Relaxed structures from a DFT study of the Al adatom on Ca-terminated C15 Al2Ca(111)

They can include metastable forms and reference structures, such as a clean host or a free molecule. Learned potentials proposed many of the starting structures, and made any amorphous part.

The clean face (9 Al and 6 Ca atoms), relaxed in r2SCAN with the first 6 atoms held:
15
Lattice="5.6448 0 0 2.8224 4.8885 0 0 0 25" pbc="T T F"
Ca 2.822 1.629 6.5
Al 5.645 3.259 7.076
Ca 0 0 7.652
Al 2.822 0 9.381
Al 1.411 2.444 9.381
Al 4.234 2.444 9.381
Ca 0 0 11.084
Al 2.822 1.629 11.735
Ca 5.645 3.259 12.242
Al 1.383 0.798 13.997
Al 4.262 0.798 13.997
Al 2.822 3.292 13.997
Ca 5.645 3.259 15.62
Al 2.822 1.629 16.229
Ca 0 0 16.906

A slab (36 Al and 24 Ca atoms), relaxed in r2SCAN with the first 24 atoms held:
60
Lattice="5.6448 -9.7771 0 5.6448 9.7771 0 0 0 25" pbc="T T F"
Ca 5.645 -3.259 6.5
Ca 2.822 1.629 6.5
Ca 8.467 1.629 6.5
Ca 5.645 6.518 6.5
Al 5.645 -6.518 7.076
Al 2.822 -1.629 7.076
Al 8.467 -1.63 7.076
Al 5.645 3.259 7.076
Ca 2.822 -4.888 7.652
Ca 0 0 7.652
Ca 5.645 0 7.652
Ca 2.822 4.888 7.652
Al 4.234 -7.333 9.381
Al 5.645 -4.888 9.381
Al 1.411 -2.444 9.381
Al 4.234 -2.444 9.381
Al 7.056 -2.444 9.381
Al 2.822 0 9.381
Al 8.467 0 9.381
Al 1.411 2.444 9.381
Al 4.234 2.444 9.381
Al 7.056 2.444 9.381
Al 5.645 4.888 9.381
Al 4.234 7.333 9.381
Ca 2.822 -4.888 11.087
Ca 0 0 11.087
Ca 5.645 0 11.087
Ca 2.822 4.888 11.087
Al 5.645 -3.259 11.737
Al 2.822 1.629 11.737
Al 8.467 1.629 11.737
Al 5.645 6.518 11.737
Ca 5.645 -6.518 12.242
Ca 2.822 -1.629 12.242
Ca 8.467 -1.63 12.242
Ca 5.645 3.259 12.242
Al 4.205 -4.091 13.997
Al 7.085 -4.091 13.997
Al 5.645 -1.596 13.997
Al 1.382 0.798 13.997
Al 4.263 0.798 13.997
Al 7.027 0.798 13.997
Al 9.908 0.798 13.997
Al 2.822 3.293 13.997
Al 8.467 3.293 13.997
Al 4.205 5.686 13.997
Al 7.085 5.686 13.997
Al 5.645 8.181 13.997
Ca 5.645 -6.518 15.622
Ca 2.822 -1.629 15.622
Ca 8.467 -1.63 15.622
Ca 5.645 3.259 15.622
Al 5.645 -3.259 16.227
Al 2.822 1.629 16.227
Al 8.467 1.629 16.227
Al 5.645 6.518 16.227
Ca 2.822 -4.888 16.902
Ca 0 0 16.902
Ca 5.645 0 16.902
Ca 2.822 4.888 16.902

A slab (37 Al and 24 Ca atoms), relaxed in r2SCAN with the first 24 atoms held:
61
Lattice="5.6448 -9.7771 0 5.6448 9.7771 0 0 0 25" pbc="T T F"
Ca 5.645 -3.259 6.5
Ca 2.822 1.629 6.5
Ca 8.467 1.629 6.5
Ca 5.645 6.518 6.5
Al 5.645 -6.518 7.076
Al 2.822 -1.629 7.076
Al 8.467 -1.63 7.076
Al 5.645 3.259 7.076
Ca 2.822 -4.888 7.652
Ca 0 0 7.652
Ca 5.645 0 7.652
Ca 2.822 4.888 7.652
Al 4.234 -7.333 9.381
Al 5.645 -4.888 9.381
Al 1.411 -2.444 9.381
Al 4.234 -2.444 9.381
Al 7.056 -2.444 9.381
Al 2.822 0 9.381
Al 8.467 0 9.381
Al 1.411 2.444 9.381
Al 4.234 2.444 9.381
Al 7.056 2.444 9.381
Al 5.645 4.888 9.381
Al 4.234 7.333 9.381
Ca 2.822 -4.873 11.083
Ca 0.013 -0.008 11.083
Ca 5.631 -0.008 11.083
Ca 2.822 4.888 11.098
Al 5.655 -3.265 11.743
Al 2.822 1.641 11.743
Al 8.467 1.63 11.7
Al 5.634 6.512 11.743
Ca 5.646 -6.517 12.249
Ca 8.467 -1.631 12.249
Ca 5.643 3.26 12.249
Ca 2.822 -1.63 12.264
Al 6.995 0.78 13.898
Al 9.939 0.78 13.898
Al 8.467 3.329 13.898
Al 4.204 -4.082 14.025
Al 7.084 -4.09 14.016
Al 5.637 -1.6 14.024
Al 1.389 0.793 14.025
Al 4.255 0.793 14.024
Al 2.822 3.291 14.016
Al 4.206 5.687 14.016
Al 7.085 5.695 14.024
Al 5.652 8.177 14.024
Ca 5.615 -6.535 15.649
Ca 8.467 -1.595 15.648
Ca 5.675 3.242 15.648
Ca 2.822 -1.63 15.697
Al 8.467 1.629 15.945
Al 5.647 -3.26 16.237
Al 2.823 1.631 16.237
Al 5.643 6.517 16.237
Ca 2.822 4.888 16.914
Ca 5.768 0.071 17.075
Ca 11.165 0.071 17.077
Ca 8.467 4.746 17.078
Al 8.463 1.627 18.45

A slab (37 Al and 24 Ca atoms), relaxed in r2SCAN with the first 24 atoms held:
61
Lattice="5.6448 -9.7771 0 5.6448 9.7771 0 0 0 25" pbc="T T F"
Ca 5.645 -3.259 6.5
Ca 2.822 1.629 6.5
Ca 8.467 1.629 6.5
Ca 5.645 6.518 6.5
Al 5.645 -6.518 7.076
Al 2.822 -1.629 7.076
Al 8.467 -1.63 7.076
Al 5.645 3.259 7.076
Ca 2.822 -4.888 7.652
Ca 0 0 7.652
Ca 5.645 0 7.652
Ca 2.822 4.888 7.652
Al 4.234 -7.333 9.381
Al 5.645 -4.888 9.381
Al 1.411 -2.444 9.381
Al 4.234 -2.444 9.381
Al 7.056 -2.444 9.381
Al 2.822 0 9.381
Al 8.467 0 9.381
Al 1.411 2.444 9.381
Al 4.234 2.444 9.381
Al 7.056 2.444 9.381
Al 5.645 4.888 9.381
Al 4.234 7.333 9.381
Ca 5.645 -9.762 11.083
Ca 2.836 -4.896 11.083
Ca 8.454 -4.896 11.083
Ca 5.645 0 11.098
Al 5.645 -3.247 11.743
Al 2.833 1.624 11.743
Al 8.457 1.624 11.743
Al 5.645 6.518 11.7
Ca 2.824 -1.629 12.249
Ca 8.466 -1.629 12.249
Ca 5.645 3.258 12.249
Ca 5.645 -6.518 12.264
Al 4.173 5.668 13.898
Al 7.117 5.668 13.898
Al 5.645 8.218 13.898
Al 4.212 -4.095 14.025
Al 7.078 -4.095 14.025
Al 5.645 -1.597 14.015
Al 1.382 0.807 14.024
Al 4.262 0.799 14.016
Al 7.028 0.799 14.016
Al 9.908 0.807 14.024
Al 2.814 3.288 14.024
Al 8.476 3.288 14.024
Ca 2.792 -1.646 15.649
Ca 8.497 -1.646 15.649
Ca 5.645 3.293 15.649
Ca 5.645 -6.518 15.697
Al 5.645 6.518 15.946
Al 5.645 -3.257 16.238
Al 2.824 1.629 16.237
Al 8.465 1.629 16.237
Ca 5.645 0 16.914
Ca 2.945 4.96 17.077
Ca 8.344 4.96 17.077
Ca 5.645 9.635 17.078
Al 5.645 6.519 18.45
